Relaxed crystal structures

Cs2NbF6 (C2/m), relaxed in r2SCAN:
{"group": "C2/m", "cell": {"a": 10.759, "b": 6.441, "c": 4.997, "beta": 90.63}, "sites": [["Cs", "4i", 0.3353, 0, 0.2988], ["Nb", "2a", 0, 0, 0], ["F", "4i", 0.1422, 0, 0.7625], ["F", "8j", 0.0778, 0.2312, 0.214]]}

NbMoF8 (Cmmm), relaxed in r2SCAN:
{"group": "Cmmm", "cell": {"a": 5.717, "b": 7.794, "c": 5.687}, "sites": [["Mo", "2a", 0, 0, 0], ["Nb", "2c", 0.5, 0, 0.5], ["F", "8o", 0.2547, 0, 0.2619], ["F", "4i", 0, 0.2503, 0], ["F", "4j", 0, 0.2599, 0.5]]}

CsPdF4 (Imma), relaxed in r2SCAN:
{"group": "Imma", "cell": {"a": 5.707, "b": 12.778, "c": 5.771}, "sites": [["Cs", "4e", 0, 0.25, 0.4755], ["Pd", "4a", 0, 0, 0], ["F", "8g", 0.25, 0.0325, 0.25], ["F", "8h", 0, 0.1475, 0.9369]]}

Cs2Pd3F12 (P-4m2), relaxed in r2SCAN:
{"group": "P-4m2", "cell": {"a": 5.975, "c": 8.457}, "sites": [["Pd", "1a", 0, 0, 0], ["Pd", "1b", 0.5, 0.5, 0], ["Pd", "1d", 0, 0, 0.5], ["Cs", "2g", 0, 0.5, 0.269], ["F", "4h", 0.2646, 0.2646, 0], ["F", "2e", 0, 0, 0.2658], ["F", "2f", 0.5, 0.5, 0.2244], ["F", "4i", 0.2239, 0.2239, 0.5]]}

Nb3F14 (C2/m), relaxed in r2SCAN:
{"group": "C2/m", "cell": {"a": 5.013, "b": 20.244, "c": 5.662, "beta": 124.46}, "sites": [["Nb", "2a", 0, 0, 0], ["Nb", "4h", 0, 0.1484, 0.5], ["F", "8j", 0.0004, 0.0722, 0.2546], ["F", "8j", 0.0044, 0.2088, 0.2607], ["F", "4i", 0.4512, 0, 0.2256], ["F", "8j", 0.446, 0.1343, 0.7244]]}

Nb2F9 (P1), relaxed in r2SCAN:
{"group": "P1", "cell": {"a": 4.958, "b": 6.137, "c": 5.455, "alpha": 77.43, "beta": 74.26, "gamma": 88.19}, "sites": [["Nb", "1a", 0, 0, 0], ["Nb", "1a", 0.4718, 0.4923, 0.0867], ["F", "1a", 0.198, 0.241, 0.0848], ["F", "1a", 0.7221, 0.2445, -0.0826], ["F", "1a", 0.3484, 0.8265, 0.0489], ["F", "1a", 0.8196, 0.6857, -0.0344], ["F", "1a", 0.773, 0.8912, 0.3332], ["F", "1a", 0.1377, 0.0254, 0.6428], ["F", "1a", 0.1624, 0.5009, 0.3636], ["F", "1a", 0.6445, 0.3434, 0.3361], ["F", "1a", 0.4436, 0.5621, 0.7456]]}

TiNbF8 (Cmmm), relaxed in r2SCAN:
{"group": "Cmmm", "cell": {"a": 5.636, "b": 8.069, "c": 5.625}, "sites": [["Ti", "2a", 0, 0, 0], ["Nb", "2c", 0.5, 0, 0.5], ["F", "8o", 0.2457, 0, 0.2461], ["F", "4i", 0, 0.2219, 0], ["F", "4j", 0, 0.269, 0.5]]}

TiNbF8 (Cmmm), relaxed in HSE06:
{"group": "Cmmm", "cell": {"a": 5.647, "b": 8.929, "c": 5.642}, "sites": [["Ti", "2a", 0, 0, 0], ["Nb", "2c", 0.5, 0, 0.5], ["F", "8o", 0.2427, 0, 0.2429], ["F", "4i", 0, 0.1983, 0], ["F", "4j", 0, 0.2928, 0.5]]}

ZrNbF8 (Cmmm), relaxed in r2SCAN:
{"group": "Cmmm", "cell": {"a": 5.842, "b": 7.962, "c": 5.829}, "sites": [["Zr", "2a", 0, 0, 0], ["Nb", "2c", 0.5, 0, 0.5], ["F", "8o", 0.2477, 0, 0.2542], ["F", "4i", 0, 0.2441, 0], ["F", "4j", 0, 0.2652, 0.5]]}

AgNbF7 (P1), relaxed in r2SCAN:
{"group": "P1", "cell": {"a": 6.22, "b": 5.724, "c": 5.328, "alpha": 55.94, "beta": 59.92, "gamma": 54.36}, "sites": [["Nb", "1a", 0, 0, 0], ["Ag", "1a", 0.5435, 0.4868, 0.446], ["F", "1a", 0.2959, 0.1142, 0.7932], ["F", "1a", 0.7005, 0.9467, 0.0587], ["F", "1a", 0.2756, 0.6029, 0.2234], ["F", "1a", 0.8847, 0.321, 0.586], ["F", "1a", 0.2083, 0.7396, 0.7437], ["F", "1a", 0.8402, -0.0611, 0.4297], ["F", "1a", 0.8127, 0.4178, 1.0161]]}
